Relaxed structures: AgNbO3/SrSnO3 on AgNbO3(001)

Each layer is strained to the substrate's lattice, and an alloy is one ordered cell. In a superlattice, the layers' middles were held while the interfaces relaxed.

Bulk SrSnO3, strained in its (001) plane, started from a⁻a⁻c⁺ tilts (SrSnO3), relaxed in r2SCAN:
{"group": "Pnma", "cell": {"a": 5.555, "b": 8.315, "c": 5.555}, "sites": [["O", "4c", 0.0077, 0.25, 0.0488], ["O", "8d", 0.2002, 0.0261, 0.7001], ["Sn", "4a", 0, 0, 0], ["Sr", "4c", 0.0247, 0.75, 0.4963]]}

A superlattice of the two layers (11 Ag, 11 Nb, 72 O, 13 Sn and 13 Sr atoms), relaxed in r2SCAN:
120
Lattice="5.555 0 0 0 5.555 0 0 -0.0016 48.7734" pbc="T T T"
O 3.931 1.064 0.043
O 4.442 3.901 0.029
Nb 0.017 5.529 0.022
Ag 2.748 0.009 1.937
Ag 0.024 2.771 1.928
O 0.271 0.035 1.953
O 2.477 2.816 2.001
O 3.933 1.154 3.723
O 4.42 3.934 3.72
Nb 2.813 2.954 3.915
Nb 5.519 0.166 3.958
O 1.154 1.61 4.145
O 1.627 4.403 4.151
Ag 2.738 0.117 5.912
O 3.071 2.708 5.9
Ag 0.026 2.879 5.909
O 5.252 5.487 5.901
O 1.193 1.581 7.648
O 1.585 4.359 7.648
Nb 0 0 7.866
Nb 2.777 2.777 7.866
O 3.97 1.196 8.083
O 4.362 3.974 8.083
O 0.306 0.053 9.832
Ag 5.553 2.732 9.832
O 2.471 2.831 9.832
Ag 2.779 5.509 9.832
O 3.97 1.196 11.581
O 4.362 3.974 11.581
Nb 0 0 11.799
Nb 2.777 2.777 11.799
O 1.193 1.581 12.016
O 1.585 4.359 12.016
Ag 2.776 0.046 13.765
O 3.084 2.724 13.765
Ag 0.002 2.823 13.765
O 5.249 5.502 13.765
O 1.144 1.621 15.489
O 1.621 4.399 15.563
Nb 2.73 2.612 15.723
Nb 0.008 5.396 15.735
O 3.924 1.157 15.907
O 4.394 3.942 15.97
O 0.237 0.179 17.69
Ag 5.497 2.649 17.709
O 2.494 2.756 17.698
Ag 2.764 5.495 17.676
O 4.388 3.957 19.399
O 3.924 1.167 19.617
Nb 2.632 2.818 19.683
O 1.644 4.455 19.733
Nb 5.42 5.523 19.651
O 1.209 1.597 19.967
O 3.016 2.933 21.613
O 5.362 5.377 21.606
Sr 2.66 0.122 21.737
Ag 5.458 2.828 21.777
O 1.101 1.682 23.438
Sn 5.52 0.017 23.723
Sn 2.765 2.816 23.724
O 1.672 4.504 23.73
O 3.834 1.11 23.765
O 4.385 3.952 24.034
Sr 2.773 0.003 25.806
O 0.129 0.155 25.807
O 2.61 2.669 25.807
Sr 0.012 2.765 25.829
O 3.866 4.466 27.79
Sn 0.01 0.008 27.891
O 4.483 1.71 27.891
Sn 2.768 2.769 27.892
O 1.065 3.847 27.904
O 1.722 1.056 28.009
Sr 0.002 2.772 29.98
O 2.811 2.824 29.983
Sr 2.806 5.527 29.985
O 5.504 5.527 29.982
Sn 0 -0.001 32.07
O 3.84 1.062 32.071
O 1.062 1.715 32.07
Sn 2.777 2.777 32.07
O 4.493 3.839 32.071
O 1.715 4.492 32.07
O 0.002 -0.001 34.158
Sr 2.777 -0.001 34.158
Sr 0 2.777 34.158
O 2.776 2.777 34.158
Sn 0 -0.001 36.246
O 1.715 1.061 36.247
O 4.493 1.715 36.245
Sn 2.777 2.777 36.246
O 1.062 3.839 36.247
O 3.84 4.492 36.245
Sr 2.778 -0.001 38.334
O 5.553 -0.001 38.334
Sr 0 2.777 38.334
O 2.779 2.777 38.334
Sn 0.004 0.002 40.423
O 3.844 1.068 40.445
O 1.059 1.719 40.407
Sn 2.774 2.78 40.422
O 4.488 3.845 40.441
O 1.719 4.497 40.405
Sr 2.764 0.016 42.508
Sr 0.016 2.796 42.507
O 2.709 2.774 42.513
O 0.067 5.54 42.513
O 4.497 1.717 44.519
O 3.838 4.494 44.532
Sn 5.545 0.002 44.602
Sn 2.787 2.777 44.598
O 1.697 1.078 44.668
O 1.082 3.859 44.678
Sr 2.789 0.002 46.672
O 2.949 2.739 46.678
Sr 5.546 2.783 46.672
O 5.389 5.54 46.7
O 1.155 1.53 48.499
O 1.555 4.35 48.48
Sn 2.77 2.747 48.762
